Relaxed point defects in AlInSe3 (Cc)

Each is one defect in a periodic cell, named by the atoms that it adds and removes. Nearby atoms may have rearranged, and its site needn't be the most stable one. Unless it was free, the lattice is the bulk crystal's, which may come from another functional.

Se in place of one Al atom (Al9In10Se31, charge +1), relaxed in r2SCAN:
50
Lattice="4.1597 7.0445 -6.2717 -12.2958 0 -0.0014 1.9882 10.5668 6.2724" pbc="T T T"
Se -8.118 7.617 -3.927
Se -1.684 6.416 -3.686
Se 4.492 10.107 -3.721
In 2.018 3.985 -3.405
In -4.008 7.561 -3.354
In 2.035 11.123 -3.36
Se 1.777 6.665 -3.24
Se -4.105 10.237 -3.23
Se -6.265 6.185 -3.069
Se -0.2 9.801 -3.046
Al -4.083 2.994 -0.822
Al 2.021 6.477 -0.812
Al -4.063 10.028 -0.801
Al 2.069 13.557 -0.814
Se -9.985 4.127 -0.558
Se 2.318 11.195 -0.555
Se -3.877 14.692 -0.57
Se -3.85 7.657 -0.545
In -0.064 3.113 -0.355
In -0.021 17.086 -0.273
Se -0.046 0.386 -0.222
In -6.178 6.525 -0.167
In -0.028 10.061 -0.236
In -6.211 13.551 -0.245
Se -6.226 3.841 -0.097
Se -0.094 7.371 -0.086
Se -6.213 10.863 -0.107
Se -0.075 14.402 -0.102
Se -8.467 7.779 0.034
Se -8.43 0.742 0.109
Se -2.322 4.306 0.105
Se -2.293 11.339 0.089
Se 3.842 14.859 0.085
Al -6.132 4.062 2.332
Al -0.021 7.597 2.333
Al -6.143 11.096 2.316
Al 0 14.633 2.317
Se -5.941 6.426 2.612
Se 0.229 9.952 2.601
Se -5.933 13.457 2.587
In -8.307 7.531 2.865
In -2.127 11.094 2.875
Se -2.168 6.757 3.037
Se -8.29 10.231 3.015
Se -2.15 13.816 3.032
Se -10.568 6.242 3.209
Se -4.375 9.791 3.212
Se 1.744 13.261 3.198
Al -8.176 10.003 5.427
Se -1.853 11.208 5.695

Se in place of one Al atom (Al9In10Se31, charge +2, atomic moments summing to 0.7 μB), loosely relaxed in r2SCAN:
50
Lattice="4.1597 7.0445 -6.2717 -12.2958 0 -0.0014 1.9882 10.5668 6.2724" pbc="T T T"
Se -8.076 7.718 -3.907
Se -1.583 6.427 -3.714
Se -7.667 10.191 -3.678
In 1.994 3.984 -3.432
In -3.944 7.576 -3.366
Se 1.699 6.693 -3.282
In 2.094 11.135 -3.321
Se -6.347 6.267 -3.153
Se -4.058 10.237 -3.212
Se -0.158 9.829 -3.037
Al -4.064 3.033 -0.83
Al 1.971 6.478 -0.841
Al -4.047 10.011 -0.783
Al 2.057 13.559 -0.812
Se -9.967 4.137 -0.594
Se -3.87 7.611 -0.594
Se -3.946 14.632 -0.61
Se 2.345 11.203 -0.524
In -0.051 3.162 -0.427
In -0.003 10.061 -0.222
In -6.254 13.478 -0.188
Se -0.02 0.432 -0.104
Se -6.214 3.867 -0.1
In -6.2 6.537 -0.097
Se -0.133 7.369 -0.099
Se -6.219 10.8 -0.079
Se -0.084 14.401 -0.097
Se -8.506 7.771 0.018
Se -8.406 0.691 0.132
Se -2.287 4.301 0.137
Se -2.277 11.339 0.094
Se 3.845 14.867 0.067
Al -6.094 4.078 2.337
Al -0.083 7.571 2.324
Al -6.168 11.062 2.347
Al 0.025 14.641 2.316
Se -5.97 6.451 2.634
Se 0.234 9.919 2.607
Se -5.955 13.432 2.596
In -8.38 7.478 2.849
In -2.118 11.125 2.859
Se -2.227 6.752 3.037
Se -2.151 13.896 3.032
Se -8.318 10.2 3.051
Se -10.666 6.137 3.199
Se -4.356 9.786 3.197
Se 1.74 13.218 3.173
Al -8.167 9.955 5.452
Se -1.829 11.24 5.649
In -4.14 10.026 5.946

Se in place of one In atom (Al10In9Se31, charge +1), relaxed in r2SCAN:
50
Lattice="4.1597 7.0445 -6.2717 -12.2958 0 -0.0014 1.9882 10.5668 6.2724" pbc="T T T"
Al -8.122 7.599 -4.024
Se 4.414 9.937 -3.696
Se -1.966 6.402 -3.607
In 2.049 4.033 -3.419
Se -4.216 7.548 -3.378
In 2.047 11.057 -3.369
Se -4.133 10.384 -3.257
Se 2.073 6.725 -3.246
Se -6.329 6.187 -3.148
Se -0.225 9.778 -3.048
Al -4.072 10.087 -0.867
Al -4.068 2.951 -0.783
Al 2.104 6.497 -0.819
Se -3.887 7.657 -0.751
Al 2.085 13.557 -0.827
Se -9.983 4.136 -0.585
Se 2.298 11.196 -0.553
Se -3.823 14.72 -0.571
Se -3.887 0.594 -0.456
In -6.171 13.573 -0.283
In -0.102 17.117 -0.268
In -0.034 3.03 -0.25
In -6.204 6.476 -0.225
In -0.033 10.044 -0.243
Se -0.107 0.322 -0.15
Se -6.221 3.815 -0.103
Se -0.03 7.356 -0.1
Se -6.208 10.879 -0.097
Se -0.063 14.431 -0.101
Se -8.411 7.819 0.044
Se -8.512 0.794 0.14
Se -2.311 4.278 0.101
Se -2.306 11.283 0.139
Se 3.863 14.852 0.066
Al -6.108 4.09 2.322
Al 0.036 7.578 2.327
Al -6.127 11.143 2.321
Al -0.069 14.562 2.313
Se -5.852 6.464 2.541
Se 0.257 9.939 2.606
Se -5.898 13.503 2.567
In -8.223 7.585 2.874
Se -2.109 6.721 3.017
Se -8.268 10.284 3.032
In -2.094 11.008 2.957
Se -2.169 13.693 3.061
Se -10.471 6.272 3.194
Se 1.754 13.366 3.217
Se -4.4 9.804 3.254
Al -8.267 10.022 5.45

Al in place of one Se atom (Al11In10Se29, charge +1), loosely relaxed in r2SCAN:
50
Lattice="4.1597 7.0445 -6.2717 -12.2958 0 -0.0014 1.9882 10.5668 6.2724" pbc="T T T"
Al -8.289 7.613 -4.068
In -4.463 7.718 -3.928
Al -2.141 4.267 -3.764
Se 4.22 10.004 -3.825
In 2.044 4.033 -3.402
Se -6.49 6.349 -3.222
Se 1.922 6.721 -3.246
In 1.989 11.194 -3.209
Se -2.249 6.589 -3.057
Se -4.075 10.159 -3.066
Se -0.152 9.763 -3.016
Al -4.272 3.077 -0.8
Al 2.149 6.492 -0.827
Al -3.213 6.98 -0.739
Al -3.647 9.678 -0.668
Al 2.075 13.677 -0.71
Se -10.035 4.128 -0.572
Se -3.865 14.705 -0.592
Se -3.892 0.725 -0.498
Se 2.362 11.312 -0.464
In -0.146 3.162 -0.29
In -5.898 6.407 -0.26
In -6.126 13.412 -0.279
Se -0.123 0.417 -0.213
Se -8.485 0.795 -0.237
In 0.074 10.084 -0.155
Se -5.921 10.651 -0.151
Se -6.426 3.703 -0.048
Se -0.004 7.392 -0.002
Se -8.305 7.669 0.047
Se -2.546 4.562 0.109
Se -2.141 11.409 0.059
Se -0.04 14.671 0.08
Se 3.95 14.857 0.094
Al -6.151 10.99 2.209
Al -6.135 3.977 2.343
Al 0.045 7.607 2.439
Se -5.959 13.345 2.539
Se -5.877 6.299 2.716
Se 0.294 9.967 2.68
In -8.236 7.425 2.797
In -2.03 11.171 2.821
Se -8.294 10.143 2.898
Se -4.262 9.736 3.034
Se -2.27 13.837 3.046
Se -2.148 6.822 3.112
Se -10.532 6.179 3.22
Se 1.64 13.488 3.259
Al -8.358 9.972 5.315
In -4.222 10.149 5.609

Al in place of one Se atom (Al11In10Se29, charge +3), relaxed in r2SCAN:
50
Lattice="4.1597 7.0445 -6.2717 -12.2958 0 -0.0014 1.9882 10.5668 6.2724" pbc="T T T"
Al -8.227 7.633 -3.93
In -4.236 7.727 -3.863
Se 4.274 10.026 -3.822
In 2.056 3.976 -3.437
Se 1.936 6.703 -3.302
Se -1.984 6.563 -3.193
Se -4.021 10.19 -3.066
In 2.067 11.193 -3.131
Se -0.14 9.857 -3.005
Se -6.322 6.459 -2.936
Al -4.244 3.13 -0.897
Al 1.93 6.447 -0.91
Al -2.518 6.988 -0.798
Al -3.736 9.601 -0.678
Al 2.095 13.678 -0.695
Se -10.057 4.131 -0.592
Se -3.824 14.628 -0.626
Se -3.884 0.787 -0.519
Se 2.377 11.314 -0.408
In -0.138 3.066 -0.292
In -6.698 6.321 -0.272
In -6.13 13.363 -0.285
Se -8.435 0.743 -0.167
Se -5.988 10.554 -0.161
Se -0.035 0.329 -0.068
Se -6.437 3.695 -0.104
In 0.049 10.187 -0.138
Se -0.154 7.438 0.03
Se -8.735 7.861 0.043
Se -2.536 4.574 0.085
Se -2.241 11.329 0.073
Se -0.017 14.632 0.067
Se 3.98 14.856 0.081
Al -6.133 10.961 2.208
Al -6.098 4.033 2.302
Se -5.95 6.468 2.296
Al -0.024 7.633 2.535
Se -5.926 13.321 2.512
Al -0.078 14.766 2.488
Se 0.284 9.983 2.685
In -8.346 7.533 2.877
In -2.046 11.186 2.856
Se -4.252 9.711 3.034
Se -8.3 10.202 2.963
Se -2.254 13.877 2.971
Se -2.198 6.803 3.13
Se -10.569 6.173 3.2
Se 1.673 13.382 3.27
Al -8.297 9.927 5.374
In -4.177 10.113 5.603

Al in place of one Se atom (Al11In10Se29, charge +5), relaxed in r2SCAN:
50
Lattice="4.1597 7.0445 -6.2717 -12.2958 0 -0.0014 1.9882 10.5668 6.2724" pbc="T T T"
Al -8.053 7.547 -3.927
In -4.211 7.67 -3.871
Al -1.832 11.054 -3.871
Se 4.426 9.935 -3.72
Se -1.807 6.475 -3.269
Se 2.104 6.567 -3.212
Se -4.009 10.192 -3.24
In -10.067 3.872 -3.081
Se -6.208 6.341 -2.95
Se -0.03 9.738 -2.868
In 2.288 11.07 -2.86
Al -2.602 6.178 -1.122
Al -4.176 2.936 -0.929
Al -9.623 6.257 -0.941
Al -4.013 10.114 -0.848
Al 2.054 13.689 -0.817
Se -3.834 14.732 -0.544
Se -9.861 4.019 -0.368
In -6.133 13.483 -0.407
Se 3.99 15.042 -0.402
In -0.13 10.498 -0.302
Se -8.372 0.799 -0.176
In -0.003 2.962 -0.232
Se -6.239 10.809 -0.247
Se 2.333 11.394 -0.208
Se -0.025 0.316 -0.074
In -6.129 6.52 -0.083
Se -6.197 3.841 -0.037
Se -3.746 7.832 0.03
Se -2.405 11.63 0.01
Se -0.041 14.589 -0.015
Se -8.372 7.895 0.069
Se -2.381 4.211 0.152
Al -6.187 11.055 2.17
Se 0.127 9.854 2.327
Se -5.875 13.423 2.416
Al 0.075 14.649 2.386
Se -5.898 6.374 2.671
In -2.107 11.15 2.776
Se -4.326 9.729 2.92
Se -10.511 6.242 3.032
Se -2.156 6.63 3.028
In -8.245 7.536 2.967
Se -8.304 10.227 2.953
Se -2.122 13.843 2.97
Se 1.856 13.339 3.258
Al -0.023 7.727 3.411
Al -8.252 10.005 5.359
In -4.233 10.051 5.485
Se -1.904 11.173 5.686

Al in place of one Se atom (Al11In10Se29, charge -1), loosely relaxed in r2SCAN:
50
Lattice="4.1597 7.0445 -6.2717 -12.2958 0 -0.0014 1.9882 10.5668 6.2724" pbc="T T T"
Al -8.188 7.447 -3.929
Se 4.352 9.818 -3.656
Se -1.751 6.38 -3.531
In -4.146 7.765 -3.476
In 1.99 3.923 -3.414
In 2.05 11.029 -3.336
Se 1.965 6.595 -3.177
Se -6.411 6.14 -3.093
Se -4.108 10.721 -3.142
Se -0.244 9.8 -3.009
Al -4.047 2.937 -0.809
Al 2.079 6.346 -0.765
Al -4.064 10.201 -0.831
Al 2.053 13.537 -0.793
Se -3.919 7.814 -0.743
Se -10.022 3.931 -0.492
Se 2.29 11.174 -0.536
Se -3.83 14.901 -0.541
In -6.217 6.499 -0.403
In -0.146 2.907 -0.216
In -0.052 10.02 -0.226
In -6.119 13.639 -0.235
Se -0.263 0.249 -0.106
Se -0.042 7.282 -0.069
Se -6.235 10.971 -0.134
Se -0.011 14.508 -0.105
In -0.034 17.338 -0.111
Se -6.213 3.756 -0.026
Al -8.494 1.049 0.15
Se -2.334 4.3 0.133
Se -8.485 7.7 0.077
Se -2.255 11.415 0.113
Se 3.858 14.807 0.109
Al 0.014 7.578 2.339
Al -6.156 11.062 2.287
Al 0.015 14.669 2.312
Al -6.101 4.194 2.398
Se -5.781 6.557 2.444
Se 0.183 9.933 2.566
Se -5.945 13.41 2.676
In -8.177 7.542 2.921
Se -8.356 10.229 2.862
In -2.169 11.099 2.885
Se -2.104 6.682 3.05
Se -4.381 9.766 3.129
Se -2.13 13.784 3.051
Se 1.719 13.255 3.234
Se -10.494 6.339 3.255
Al -8.365 10.243 5.309
Se -1.753 11.17 5.683

Al in place of one Se atom (Al11In10Se29, charge -3), loosely relaxed in r2SCAN:
50
Lattice="4.1597 7.0445 -6.2717 -12.2958 0 -0.0014 1.9882 10.5668 6.2724" pbc="T T T"
Al -8.072 7.518 -3.995
Se -1.67 6.477 -3.717
Se 4.35 9.875 -3.671
In 2.049 3.93 -3.421
In -4.032 7.599 -3.401
Se 2.098 6.606 -3.347
Se -0.197 9.824 -3.271
Se -4.005 10.258 -3.217
In 2.039 11.089 -3.232
Se -6.256 6.301 -3.141
Al 1.567 6.348 -0.936
Al -4.102 3.131 -0.788
Al -3.663 10.052 -0.795
Al 2.017 13.525 -0.75
Se -3.796 0.769 -0.557
Se -10.007 4.035 -0.628
Se -3.224 7.702 -0.574
Se -3.967 14.713 -0.608
Se 2.318 11.219 -0.469
Al -0.76 7.111 -0.271
In -6.253 13.449 -0.292
Se -0.036 0.293 -0.157
In -0.026 2.958 -0.244
Se -6.184 4.068 -0.191
In -6.276 7.208 -0.154
In 0.075 9.687 -0.161
Se -5.949 10.683 -0.124
Se -0.085 14.5 -0.067
Se -8.41 0.769 0.026
Se -2.2 4.356 0.07
Se -2.062 11.495 0.112
Se 3.814 14.821 0.114
Se -9.215 7.79 0.191
Al -6.076 4.163 2.182
Al -0.222 7.476 2.227
Al -6.05 10.985 2.278
Al 0.018 14.69 2.33
Se -5.909 13.359 2.516
In -8.528 7.389 2.781
Se 0.25 9.766 2.842
In -1.96 11.126 2.832
Se -6.103 6.417 2.857
Se -8.196 10.176 2.969
Se -2.103 13.845 3.041
Se -2.356 6.689 3.154
Se -4.229 9.811 3.227
Se 1.725 13.293 3.191
Se -10.779 6.121 3.308
Al -8.198 10.01 5.394
In -4.112 10.13 5.99

Al in place of one Se atom (Al11In10Se29, charge +2, atomic moments summing to 0.6 μB), relaxed in r2SCAN:
50
Lattice="4.1597 7.0445 -6.2717 -12.2958 0 -0.0014 1.9882 10.5668 6.2724" pbc="T T T"
Al -8.232 7.613 -3.998
In -4.352 7.679 -3.918
Se 4.253 10.011 -3.821
In 2.043 3.995 -3.423
Se 1.949 6.701 -3.262
Se -2.078 6.564 -3.178
In 2.036 11.172 -3.15
Se -6.398 6.396 -3.071
Se -4.043 10.13 -3.08
Se -0.15 9.802 -3.02
Al -4.29 3.125 -0.855
Al 2.084 6.438 -0.862
Al -2.619 6.988 -0.779
Al -3.735 9.614 -0.692
Al 2.058 13.667 -0.704
Se -10.04 4.1 -0.579
Se -3.878 14.685 -0.598
Se -3.919 0.773 -0.51
Se 2.35 11.304 -0.423
In -0.14 3.1 -0.293
In -6.154 13.402 -0.291
Se -8.453 0.788 -0.222
In -6.056 6.614 -0.175
In 0.035 10.126 -0.169
Se -5.979 10.581 -0.171
Se -0.091 0.368 -0.142
Se -6.402 3.864 -0.075
Se -0.115 7.39 0
Se -2.527 4.555 0.082
Se -8.52 7.764 0.078
Se -2.231 11.332 0.066
Se -0.056 14.636 0.061
Se 3.932 14.86 0.08
Al -6.157 10.962 2.197
Al -6.12 4.029 2.331
Al -0.025 7.61 2.49
Se -5.954 13.323 2.502
Al -0.108 14.777 2.486
Se -5.936 6.386 2.677
Se 0.263 9.964 2.67
In -8.331 7.478 2.825
In -2.055 11.181 2.849
Se -8.312 10.179 2.925
Se -4.267 9.714 3.021
Se -2.267 13.859 2.997
Se -2.201 6.794 3.116
Se -10.586 6.163 3.212
Se 1.658 13.413 3.257
Al -8.333 9.965 5.334
In -4.214 10.116 5.594

Al in place of one Se atom (Al11In10Se29, charge +4, atomic moments summing to 0.4 μB), loosely relaxed in r2SCAN:
50
Lattice="4.1597 7.0445 -6.2717 -12.2958 0 -0.0014 1.9882 10.5668 6.2724" pbc="T T T"
Al -8.019 7.544 -3.913
In -4.145 7.679 -3.889
Al -1.865 11.064 -3.85
Se 4.444 9.917 -3.668
Se -1.786 6.504 -3.221
Se 2.131 6.563 -3.201
Se -4.039 10.208 -3.232
In -10.067 3.87 -3.071
In 2.245 11.056 -2.955
Se -6.158 6.362 -2.944
Se -0.069 9.724 -2.875
Al -3.125 5.912 -1.345
Al -9.593 6.241 -0.934
Al -4.113 2.976 -0.837
Al -4.024 10.088 -0.832
Al 2.034 13.668 -0.839
Se -3.843 14.736 -0.549
Se -9.84 4.006 -0.361
In -6.144 13.488 -0.414
Se 3.973 15.027 -0.422
In -0.159 10.477 -0.312
Se 2.307 11.369 -0.267
Se -8.356 0.8 -0.197
In 0.002 2.975 -0.202
Se -6.245 10.829 -0.239
Se -0.003 0.323 -0.063
In -6.028 6.553 -0.053
Se -6.185 3.85 -0.006
Se -3.69 7.842 -0.001
Se -2.42 11.639 0.003
Se -0.045 14.588 -0.012
Se -8.332 7.871 0.076
Se -2.306 4.213 0.198
Al -6.172 11.07 2.176
Se 0.132 9.843 2.312
Se -5.87 13.44 2.415
Al 0.106 14.724 2.386
Se -5.895 6.38 2.713
In -2.083 11.194 2.785
Se -4.31 9.749 2.919
Se -10.517 6.243 3.022
Se -2.177 6.64 3.012
In -8.247 7.538 2.954
Se -8.292 10.234 2.953
Se -2.068 13.874 3.048
Se 1.862 13.361 3.247
Al -0.043 7.719 3.385
Al -8.242 10.012 5.359
In -4.213 10.052 5.488
Se -1.898 11.181 5.7

In in place of one Se atom (Al10In11Se29, charge +1), relaxed in r2SCAN:
50
Lattice="4.1597 7.0445 -6.2717 -12.2958 0 -0.0014 1.9882 10.5668 6.2724" pbc="T T T"
Al -8.253 7.589 -4.052
In -4.406 7.644 -3.927
Al -1.968 10.999 -3.922
Se 4.283 9.965 -3.781
In 2.033 4.026 -3.405
In 2.017 11.142 -3.255
Se -6.46 6.302 -3.222
Se -2.155 6.569 -3.163
Se 1.944 6.711 -3.246
Se -4.088 10.146 -3.106
Se -0.153 9.743 -2.994
Al -4.224 3.015 -0.775
Al 2.145 6.471 -0.828
Al -3.693 9.941 -0.693
Al 2.068 13.65 -0.738
Se -10.026 4.111 -0.568
In -3.239 7.19 -0.581
Se -3.87 14.709 -0.583
Se -3.889 0.658 -0.496
Se 2.371 11.293 -0.489
In -0.12 3.109 -0.276
In -5.983 6.351 -0.256
In -6.155 13.465 -0.276
Se -0.124 0.386 -0.204
Se -8.482 0.787 -0.242
In 0.074 10.085 -0.177
Se -5.966 10.705 -0.158
Se -6.389 3.648 -0.038
Se 0.017 7.389 -0.001
Se -0.051 14.621 0.047
Se -2.477 4.43 0.137
Se -8.328 7.663 0.057
Se -2.092 11.515 0.073
Se 3.916 14.867 0.085
Al -6.145 11.012 2.221
Al 0.049 7.6 2.434
Se -5.959 13.367 2.539
Al -0.121 14.815 2.483
Se -5.89 6.27 2.744
Se 0.288 9.963 2.659
In -8.233 7.417 2.812
Se -8.284 10.139 2.893
In -2.026 11.166 2.85
Se -4.263 9.737 3.018
Se -2.139 6.789 3.083
Se -2.236 13.826 3.079
Se -10.531 6.181 3.231
Se 1.662 13.457 3.249
Al -8.352 9.974 5.31
In -4.228 10.108 5.623

In in place of one Se atom (Al10In11Se29, charge +3), relaxed in r2SCAN:
50
Lattice="4.1597 7.0445 -6.2717 -12.2958 0 -0.0014 1.9882 10.5668 6.2724" pbc="T T T"
Al -8.202 7.633 -3.922
In -4.205 7.658 -3.888
Se 4.325 10.014 -3.787
In 2.041 4.004 -3.429
Se -1.956 6.53 -3.259
Se 1.955 6.721 -3.286
In 2.071 11.156 -3.185
Se -4.048 10.171 -3.129
Se -6.306 6.422 -2.955
Se -0.151 9.831 -2.978
Al -4.215 3.036 -0.86
Al 1.96 6.459 -0.893
Al -3.861 9.905 -0.723
Al 2.088 13.653 -0.72
Se -10.038 4.139 -0.583
In -2.77 7.111 -0.637
Se -3.814 14.661 -0.62
Se -3.916 0.686 -0.506
Se 2.384 11.295 -0.442
In -0.106 3.046 -0.282
In -6.673 6.262 -0.281
In -6.15 13.466 -0.284
Se -8.441 0.755 -0.19
Se -6.084 10.663 -0.165
Se -0.045 0.324 -0.067
Se -6.406 3.648 -0.088
In 0.061 10.166 -0.14
Se -0.087 7.452 0.043
Se -8.664 7.849 0.036
Se -0.052 14.554 0.029
Se -2.492 4.412 0.136
Se -2.214 11.39 0.08
Se 3.935 14.885 0.078
Al -6.146 11.023 2.228
Al -6.088 4.011 2.314
Se -5.932 6.44 2.299
Al 0.01 7.64 2.515
Se -5.928 13.38 2.516
Al -0.072 14.749 2.46
Se 0.286 9.998 2.682
In -8.317 7.545 2.867
Se -8.309 10.221 2.945
In -2.046 11.162 2.896
Se -4.278 9.723 3.005
Se -2.233 13.841 3.012
Se -2.163 6.787 3.103
Se -10.541 6.197 3.216
Se 1.692 13.383 3.263
Al -8.305 9.951 5.357
In -4.219 10.04 5.608

In in place of one Se atom (Al10In11Se29, charge +5), loosely relaxed in r2SCAN:
50
Lattice="4.1597 7.0445 -6.2717 -12.2958 0 -0.0014 1.9882 10.5668 6.2724" pbc="T T T"
Al -8.005 7.543 -3.899
In -4.17 7.657 -3.898
Al -1.827 11.056 -3.861
Se -7.799 9.92 -3.667
Se -1.737 6.496 -3.418
Se 2.131 6.591 -3.204
Se -3.996 10.177 -3.238
In -10.07 3.899 -3.083
Se -6.154 6.329 -2.938
In 2.316 11.035 -2.87
Se -0.033 9.738 -2.843
In -2.517 6.217 -1.035
Al -4.166 2.897 -0.908
Al -9.608 6.271 -0.931
Al 2.055 13.692 -0.854
Al -4.036 10.169 -0.845
Se -3.837 14.751 -0.556
Se -9.84 4.029 -0.365
In -6.147 13.529 -0.425
Se 3.974 15.069 -0.438
In -0.146 10.539 -0.306
Se -6.268 10.873 -0.263
Se -8.381 0.817 -0.198
In 0.042 2.933 -0.199
Se 2.326 11.407 -0.217
In -6.119 6.547 -0.075
Se -0.051 14.568 -0.057
Se -0.021 0.305 -0.05
Se -6.166 3.859 -0.026
Se -2.417 11.682 0.009
Se -8.359 7.919 0.062
Se -3.828 7.96 0.168
Se -2.35 4.045 0.254
Al -6.215 11.113 2.155
Se 0.107 9.873 2.311
Al 0.1 14.659 2.345
Se -5.879 13.472 2.403
Se -5.906 6.376 2.684
In -2.12 11.175 2.764
Se -4.356 9.783 2.899
Se -8.32 10.252 2.943
Se -10.508 6.265 2.996
Se -2.136 6.603 2.991
In -8.244 7.559 2.958
Se -2.087 13.865 2.999
Se 1.866 13.361 3.267
Al -0.025 7.737 3.376
Al -8.256 10.022 5.346
In -4.265 10.035 5.464
Se -1.933 11.131 5.678

In in place of one Se atom (Al10In11Se29, charge -1), loosely relaxed in r2SCAN:
50
Lattice="4.1597 7.0445 -6.2717 -12.2958 0 -0.0014 1.9882 10.5668 6.2724" pbc="T T T"
Al -8.165 7.46 -3.934
Se 4.364 9.832 -3.683
Se -1.675 6.319 -3.467
In 1.996 3.95 -3.395
In -4.07 7.74 -3.389
In 2.054 11.029 -3.353
Se 1.97 6.635 -3.218
Se -6.401 6.14 -3.09
Se -4.11 10.721 -3.147
Se -0.249 9.81 -3.024
Al -4.038 2.951 -0.816
Al 2.045 6.408 -0.805
Al -4.067 10.217 -0.835
Al 2.074 13.517 -0.799
Se -3.913 7.83 -0.676
Se 2.309 11.156 -0.554
Se -3.854 14.893 -0.572
Se -10.05 4.022 -0.512
In -6.227 6.501 -0.411
In -0.137 2.927 -0.243
In -0.051 10.047 -0.238
In -6.133 13.627 -0.24
Se -0.272 0.262 -0.11
Se -0.071 7.325 -0.085
Se -6.246 10.966 -0.145
Se 0.009 14.471 -0.093
Se -6.206 3.764 -0.044
In 0.115 17.268 -0.029
In -8.479 0.973 0.116
Se -2.324 4.315 0.12
Se -8.492 7.719 0.051
Se -2.257 11.438 0.099
Se 3.858 14.807 0.108
Al -0.003 7.592 2.326
Al -6.162 11.055 2.279
Al 0.046 14.622 2.327
Al -6.105 4.198 2.38
Se -5.794 6.56 2.437
Se 0.167 9.945 2.556
Se -5.953 13.405 2.669
Se -8.378 10.207 2.805
In -8.199 7.516 2.88
In -2.189 11.106 2.871
Se -2.112 6.682 3.047
Se -2.123 13.792 3.043
Se -4.387 9.764 3.123
Se -10.519 6.337 3.235
Se 1.755 13.207 3.221
Al -8.446 10.196 5.228
Se -1.679 11.191 5.665

In in place of one Se atom (Al10In11Se29, charge -3), relaxed in r2SCAN:
50
Lattice="4.1597 7.0445 -6.2717 -12.2958 0 -0.0014 1.9882 10.5668 6.2724" pbc="T T T"
Al -8.049 7.518 -4.03
Se -1.684 6.479 -3.724
Se 4.358 9.876 -3.684
In 2.044 3.912 -3.466
Se 2.131 6.592 -3.368
In -4.039 7.615 -3.368
Se -0.208 9.846 -3.251
Se -6.255 6.286 -3.175
Se -4.017 10.284 -3.234
In 2.04 11.095 -3.249
Al 1.755 6.265 -0.978
Al -4.131 3.094 -0.778
Al -3.722 10.06 -0.808
Al 2.031 13.551 -0.762
Se -3.831 0.736 -0.563
Se -9.956 3.954 -0.649
Se -3.337 7.714 -0.594
Se -3.948 14.728 -0.607
Se 2.365 11.255 -0.485
In -0.028 2.968 -0.251
In -0.637 7.084 -0.313
In -6.236 13.453 -0.284
Se -0.044 0.302 -0.182
Se -6.2 4.06 -0.195
In -6.301 7.203 -0.185
In 0.074 9.811 -0.136
Se -6 10.688 -0.133
Se -0.087 14.482 -0.07
Se -8.424 0.783 0.028
Se -2.239 4.294 0.09
Se -2.139 11.517 0.124
Se 3.829 14.849 0.096
Se -9.235 7.808 0.213
Al -6.08 4.175 2.177
Al -0.195 7.519 2.301
Al -6.069 10.981 2.267
Al 0.002 14.694 2.326
Se -5.906 13.355 2.51
Se -6.073 6.435 2.831
In -8.499 7.394 2.807
Se 0.243 9.823 2.843
In -2.005 11.129 2.836
Se -8.216 10.186 2.963
Se -2.348 6.712 3.142
Se -2.112 13.841 3.053
Se -4.26 9.798 3.221
Se 1.719 13.309 3.191
Se -10.77 6.139 3.33
Al -8.199 10.025 5.387
In -4.152 10.114 5.995

In in place of one Se atom (Al10In11Se29, charge +2, atomic moments summing to 0.6 μB), relaxed in r2SCAN:
50
Lattice="4.1597 7.0445 -6.2717 -12.2958 0 -0.0014 1.9882 10.5668 6.2724" pbc="T T T"
Al -8.22 7.615 -3.988
In -4.322 7.642 -3.941
Se 4.301 9.996 -3.787
In 2.031 4.023 -3.412
Se -2.08 6.55 -3.197
Se 1.96 6.722 -3.25
In 2.038 11.143 -3.216
Se -6.382 6.365 -3.098
Se -4.071 10.146 -3.128
Se -0.157 9.776 -2.996
Al -4.245 3.023 -0.81
Al 2.083 6.464 -0.842
Al -3.812 9.954 -0.723
Al 2.062 13.645 -0.728
Se -10.03 4.117 -0.574
In -3.049 7.1 -0.602
Se -3.856 14.703 -0.597
Se -3.92 0.67 -0.502
Se 2.364 11.288 -0.465
In -0.111 3.08 -0.283
In -6.168 13.492 -0.282
Se -8.45 0.787 -0.243
In -6.128 6.431 -0.221
In 0.057 10.102 -0.174
Se -6.05 10.695 -0.175
Se -0.09 0.361 -0.139
Se -6.391 3.734 -0.06
Se -0.053 7.399 0.01
Se -0.067 14.586 0.043
Se -2.494 4.4 0.144
Se -8.441 7.739 0.059
Se -2.163 11.444 0.069
Se 3.901 14.883 0.081
Al -6.16 11.027 2.215
Al -6.11 3.995 2.341
Al 0.016 7.615 2.46
Se -5.951 13.382 2.519
Al -0.107 14.783 2.478
Se -5.909 6.359 2.625
Se 0.273 9.977 2.657
In -8.289 7.485 2.823
Se -8.307 10.189 2.912
In -2.043 11.167 2.872
Se -4.28 9.731 2.982
Se -2.245 13.83 3.048
Se -2.162 6.784 3.09
Se -10.547 6.194 3.228
Se 1.67 13.422 3.254
Al -8.332 9.978 5.324
In -4.231 10.059 5.586
